Relaxed crystal structures

Tl6PbBr8 (R-3), relaxed in r2SCAN+rVV10:
{"group": "R-3", "cell": {"a": 9.736, "c": 19.26}, "sites": [["Tl", "18f", 0.0141, 0.401, 0.9226], ["Pb", "3a", 0, 0, 0], ["Br", "6c", 0, 0, 0.3332], ["Br", "18f", 0.0042, 0.2565, 0.0884]]}

Ag6PbBr8 (Fm-3m), relaxed in r2SCAN+rVV10:
{"group": "Fm-3m", "cell": {"a": 11.52}, "sites": [["Pb", "4a", 0, 0, 0], ["Ag", "24d", 0, 0.25, 0.25], ["Br", "8c", 0.25, 0.25, 0.25], ["Br", "24e", 0.2607, 0, 0]]}

Li3Ag3PbBr8 (R-3m), relaxed in r2SCAN+rVV10:
{"group": "R-3m", "cell": {"a": 8.059, "c": 19.48}, "sites": [["Pb", "3a", 0, 0, 0], ["Li", "9e", 0.5, 0, 0], ["Ag", "9d", 0.5, 0, 0.5], ["Br", "6c", 0, 0, 0.2532], ["Br", "18h", 0.1785, 0.8215, 0.0838]]}

Na2Ag4PbBr4Cl4 (I4/mmm), relaxed in r2SCAN+rVV10:
{"group": "I4/mmm", "cell": {"a": 8.054, "c": 11.378}, "sites": [["Pb", "2a", 0, 0, 0], ["Na", "4c", 0, 0.5, 0], ["Ag", "8f", 0.25, 0.25, 0.25], ["Br", "4d", 0, 0.5, 0.25], ["Br", "4e", 0, 0, 0.2665], ["Cl", "8h", 0.2512, 0.2512, 0]]}

CsPbCu4Br7 (F-43m), relaxed in r2SCAN+rVV10:
{"group": "F-43m", "cell": {"a": 11.453}, "sites": [["Pb", "4a", 0, 0, 0], ["Cs", "4d", 0.75, 0.75, 0.75], ["Cu", "16e", 0.3729, 0.3729, 0.3729], ["Br", "4c", 0.25, 0.25, 0.25], ["Br", "24f", 0.2603, 0, 0]]}

Li2Ag4PbBr8 (C2/m), relaxed in r2SCAN+rVV10:
{"group": "C2/m", "cell": {"a": 14.099, "b": 8.064, "c": 8.073, "beta": 125.77}, "sites": [["Pb", "2a", 0, 0, 0], ["Ag", "2b", 0, 0.5, 0], ["Ag", "2c", 0, 0, 0.5], ["Li", "4e", 0.25, 0.25, 0], ["Ag", "4f", 0.25, 0.25, 0.5], ["Br", "4i", 0.2497, 0, 0.7544], ["Br", "4i", 0.2605, 0, 0.2492], ["Br", "8j", 0.0052, 0.2621, 0.7433]]}

Cs2PbCdBr3Cl3 (R3), relaxed in r2SCAN+rVV10:
{"group": "R3", "cell": {"a": 7.897, "c": 18.865}, "sites": [["Pb", "3a", 0, 0, 0], ["Cd", "3a", 0, 0, 0.512], ["Cs", "3a", 0, 0, 0.2566], ["Cs", "3a", 0, 0, 0.7535], ["Br", "9b", 0.209, 0.3429, 0.0932], ["Cl", "9b", 0.7799, 0.6465, 0.9221]]}

Rb2PbCdBr4Cl2 (P21/c), relaxed in r2SCAN+rVV10:
{"group": "P2_1/n", "cell": {"a": 7.656, "b": 8.081, "c": 10.57, "beta": 90.44}, "sites": [["Cd", "2a", 0, 0, 0], ["Pb", "2d", 0, 0, 0.5], ["Rb", "4e", 0.5046, 0.9183, 0.2511], ["Cl", "4e", 0.0921, 0.0213, 0.2387], ["Br", "4e", 0.7032, 0.1877, 0.0472], ["Br", "4e", 0.1827, 0.2908, 0.9499]]}

Na4Ag2PbBr4Cl4 (I4/mmm), relaxed in r2SCAN+rVV10:
{"group": "I4/mmm", "cell": {"a": 8.234, "c": 11.143}, "sites": [["Pb", "2a", 0, 0, 0], ["Ag", "4c", 0, 0.5, 0], ["Na", "8f", 0.25, 0.25, 0.25], ["Br", "4d", 0, 0.5, 0.25], ["Br", "4e", 0, 0, 0.2686], ["Cl", "8h", 0.2468, 0.2468, 0]]}

Li2Ag4PbBr8 (P-3m1), relaxed in r2SCAN+rVV10:
{"group": "P-3m1", "cell": {"a": 8.055, "c": 19.796}, "sites": [["Pb", "1a", 0, 0, 0], ["Pb", "2d", "1/3", "2/3", 0.6686], ["Li", "3e", 0.5, 0, 0], ["Li", "3f", 0.5, 0, 0.5], ["Ag", "6i", 0.8332, 0.1668, 0.6646], ["Ag", "6i", 0.8335, 0.1665, 0.1642], ["Br", "2c", 0, 0, 0.2501], ["Br", "2d", "1/3", "2/3", 0.9223], ["Br", "2d", "1/3", "2/3", 0.4222], ["Br", "6i", 0.1781, 0.8219, 0.0829], ["Br", "6i", 0.5093, 0.4907, 0.755], ["Br", "6i", 0.836, 0.164, 0.4238]]}

Li3Ag3PbBr8 (R3m), relaxed in r2SCAN+rVV10:
{"group": "R3m", "cell": {"a": 8.009, "c": 39.418}, "sites": [["Pb", "3a", 0, 0, 0], ["Pb", "3a", 0, 0, 0.5014], ["Li", "9b", 0.5004, 0.4996, 0.0032], ["Li", "9b", 0.5008, 0.4992, 0.7496], ["Ag", "9b", 0.5001, 0.4999, 0.253], ["Ag", "9b", 0.5004, 0.4996, 0.4995], ["Br", "3a", 0, 0, 0.1217], ["Br", "3a", 0, 0, 0.3761], ["Br", "3a", 0, 0, 0.6306], ["Br", "3a", 0, 0, 0.8759], ["Br", "9b", 0.827, 0.173, 0.0443], ["Br", "9b", 0.1809, 0.8191, 0.9598], ["Br", "9b", 0.824, 0.176, 0.5451], ["Br", "9b", 0.1694, 0.8306, 0.4547]]}
